Relaxed structures: Pnma YF3(101) on R-3m KYS2(0001)

1 cell of YF3(101) on 4 of KYS2(0001), with [010] along [1-100]; the film is strained by +4.5% and +2.0% in the plane and −2.3% along its normal. The learned potential PET-MAD placed the film on the substrate, for up to three pairs of terminations. DFT then relaxed up to 6 Å on each side of the interface, with the rest of the substrate held and the rest of the film rigid, and the same atoms of each slab alone.

The interface (72 F, 12 K, 24 S and 36 Y atoms), relaxed in r2SCAN+rVV10:
144
Lattice="-6.0398 -3.4871 0 4.0265 -6.9742 0 0 0 57.6" pbc="T T F"
K -0.027 -6.991 7.187
K -2.04 -3.504 7.187
S 2.004 -8.141 9.025
S -0.009 -4.654 9.025
S -2.008 -8.132 9.062
S -4.022 -4.645 9.062
Y 2.029 -5.805 10.502
Y 0.015 -2.318 10.502
Y -2.035 -5.824 10.55
Y -4.048 -2.337 10.55
S 0.015 -6.964 12.016
S 4.01 -6.982 12.017
S -1.998 -3.477 12.016
S 1.997 -3.495 12.017
K -2.013 -8.136 14.147
K -4.026 -4.649 14.147
K 0 -4.65 14.147
K -2.013 -1.162 14.147
S -2.013 -5.812 16.298
S 2.013 -5.812 16.298
S -4.026 -2.325 16.298
S 0 -2.325 16.298
Y 0 -6.974 17.783
Y -2.013 -3.487 17.783
Y 2.013 -3.487 17.783
Y 0 0 17.783
S -2.013 -8.136 19.269
S -4.026 -4.649 19.269
S 0 -4.65 19.269
S -2.013 -1.162 19.269
K -2.013 -5.812 21.419
K 2.013 -5.812 21.419
K -4.026 -2.325 21.419
K 0 -2.325 21.419
S -0.005 -6.957 23.577
S -1.986 -3.454 23.601
S 1.985 -3.488 23.563
S -0.02 -0.013 23.55
Y -4.008 -4.649 25.024
Y -2.045 -8.15 25.051
Y 1.993 -8.092 25.066
Y 0.015 -4.651 25.085
S -1.997 -5.856 26.474
S -4.108 -2.384 26.514
S 2.003 -5.789 26.566
S 0.033 -2.148 26.614
K -1.958 -3.503 28.314
K 0.006 -7.106 28.554
F -3.788 -5.115 29.077
Y -5.734 -4.004 29.074
F -2.705 -9.027 29.469
F -1.828 -1.1 29.626
F 0.233 -2.658 29.839
F -4.126 -2.51 29.763
Y -3.827 -7.158 29.911
F 0.748 -5.264 30.365
F -1.758 -6.692 30.475
F -1.931 -4.004 30.664
Y -2.704 -2.135 31.468
Y -0.803 -5.335 31.871
F -0.747 -1.21 32.018
F -4.044 -6.77 32.064
F -4.343 -3.522 32.093
F 0.322 -7.351 32.4
F -1.735 -3.587 33.057
F -2.699 -8.997 33.308
F -1.715 -6.384 33.566
F 0.575 -5.091 33.566
Y -5.682 -3.89 33.773
Y -3.738 -7.221 34.268
F -3.981 -2.312 34.335
F -1.831 -1.069 34.354
F -3.617 -4.864 34.542
F 0.218 -2.648 34.537
Y 0.163 -7.019 34.815
Y -2.032 -3.204 35.217
F -1.874 -7.864 35.511
F 1.918 -5.673 35.512
F -0.892 -5.192 35.946
F -5.785 -3.682 36.056
F 0.909 -8.308 36.525
F -3.983 -6.8 36.637
F -3 -4.124 37.071
F -0.757 -2.826 37.07
Y -2.841 -8.785 37.362
Y -5.038 -4.977 37.816
F -1.266 -7.119 37.89
F 0.974 -5.821 37.891
F -0.858 -9.636 38.197
F 2.944 -7.443 38.194
Y -1.114 -4.801 38.268
Y 0.718 -7.968 38.721
F -3.15 -5.653 39.016
F 0.641 -3.462 39.017
F -2.169 -2.981 39.451
F -3.035 -8.445 39.56
F -0.368 -6.097 40.03
F -5.26 -4.589 40.141
F -0.25 -8.888 40.575
F 1.994 -7.589 40.574
Y -4.117 -6.574 40.866
Y -2.288 -9.741 41.32
F -2.543 -4.908 41.394
F -0.303 -3.61 41.395
F -2.134 -7.425 41.702
F 1.667 -5.232 41.699
Y -2.39 -2.59 41.772
Y -0.559 -5.757 42.226
F -4.426 -3.442 42.52
F -0.635 -1.251 42.521
F 0.581 -7.744 42.955
F -4.311 -6.235 43.064
F -1.644 -3.886 43.534
F -2.51 -9.352 43.646
F -1.526 -6.677 44.079
F 0.717 -5.378 44.078
Y -5.393 -4.363 44.37
Y -3.564 -7.53 44.825
F -3.819 -2.697 44.898
F -1.579 -1.399 44.899
F -3.418 -5.22 45.197
F 0.402 -3.013 45.194
Y 0.354 -7.342 45.277
Y -1.812 -3.592 45.743
F -1.676 -8.235 46
F 2.144 -6.028 45.999
F -0.678 -5.553 46.475
F -5.59 -4.016 46.66
F 1.064 -8.572 47.054
F -3.771 -7.172 47.181
F -2.821 -4.454 47.552
F -0.559 -3.148 47.55
Y -2.591 -9.213 47.822
F -1.208 -7.521 48.433
F 1.295 -6.078 48.433
Y -4.771 -5.442 48.392
Y -0.965 -5.061 48.97
F -4.725 -2.99 48.961
F -0.871 -0.767 48.959
Y 0.896 -8.276 49.208
F -2.99 -5.728 49.656
F 0.629 -3.641 49.651
F -2.093 -3.104 49.856
F -0.02 -6.693 50.456

The strained slab of Pnma YF3(101) alone (72 F and 24 Y atoms), relaxed in r2SCAN+rVV10:
96
Lattice="-6.0398 -3.4871 0 4.0265 -6.9742 0 0 0 34.56" pbc="T T F"
F -3.334 -7.877 6.657
F -5.307 -4.456 7.263
F -0.382 -8.81 7.431
F 2.042 -7.409 7.432
Y -4.258 -6.273 7.87
Y -2.401 -9.488 8.11
F -2.68 -4.567 8.136
F -0.486 -3.299 8.135
F 1.363 -4.978 8.65
F -2.151 -7.009 8.653
Y -2.63 -2.116 8.697
Y -0.783 -5.318 9.265
F -4.577 -3.104 9.537
F -0.802 -0.926 9.537
F 0.399 -7.365 9.908
F -4.421 -5.99 10.013
F -1.81 -3.538 10.423
F -2.7 -8.97 10.605
F -1.7 -6.294 11.085
F 0.517 -5.011 11.086
Y -5.598 -3.95 11.34
Y -3.733 -7.183 11.811
F -3.984 -2.33 11.888
F -1.77 -1.051 11.891
F -3.592 -4.836 12.148
F 0.205 -2.644 12.149
Y 0.19 -7.007 12.254
Y -2.006 -3.196 12.708
F -1.848 -7.856 13.002
F 1.943 -5.665 13.003
F -0.867 -5.184 13.437
F -5.759 -3.674 13.546
F 0.934 -8.3 14.016
F -3.958 -6.792 14.128
F -2.974 -4.116 14.561
F -0.731 -2.818 14.56
Y -2.815 -8.777 14.852
Y -5.012 -4.969 15.307
F -1.241 -7.111 15.38
F 1 -5.813 15.381
F -0.832 -9.628 15.688
F 2.969 -7.435 15.685
Y -1.088 -4.793 15.759
Y 0.744 -7.96 16.212
F -3.124 -5.646 16.506
F 0.667 -3.454 16.507
F -2.143 -2.973 16.941
F -3.009 -8.438 17.051
F -0.342 -6.089 17.52
F -5.234 -4.581 17.632
F -0.224 -8.88 18.066
F 2.019 -7.581 18.065
Y -4.091 -6.566 18.357
Y -2.262 -9.733 18.811
F -2.517 -4.9 18.885
F -0.277 -3.603 18.886
F -2.109 -7.417 19.192
F 1.693 -5.224 19.189
Y -2.365 -2.583 19.263
Y -0.533 -5.749 19.716
F -4.401 -3.435 20.011
F -0.61 -1.243 20.012
F 0.607 -7.736 20.446
F -4.285 -6.227 20.555
F -1.619 -3.878 21.025
F -2.484 -9.344 21.136
F -1.5 -6.669 21.57
F 0.743 -5.37 21.569
Y -5.368 -4.355 21.861
Y -3.538 -7.522 22.316
F -3.793 -2.689 22.389
F -1.553 -1.392 22.39
F -3.392 -5.212 22.687
F 0.428 -3.005 22.684
Y 0.38 -7.334 22.767
Y -1.786 -3.584 23.234
F -1.65 -8.227 23.491
F 2.17 -6.02 23.49
F -0.653 -5.545 23.965
F -5.564 -4.008 24.151
F 1.09 -8.564 24.545
F -3.745 -7.164 24.672
F -2.795 -4.446 25.043
F -0.534 -3.14 25.041
Y -2.565 -9.205 25.312
F -1.182 -7.513 25.924
F 1.321 -6.07 25.924
Y -4.746 -5.434 25.882
F -0.845 -0.759 26.45
Y -0.939 -5.053 26.461
F -4.699 -2.982 26.451
Y 0.921 -8.269 26.698
F -2.964 -5.72 27.146
F 0.655 -3.634 27.142
F -2.067 -3.096 27.347
F 0.006 -6.685 27.947
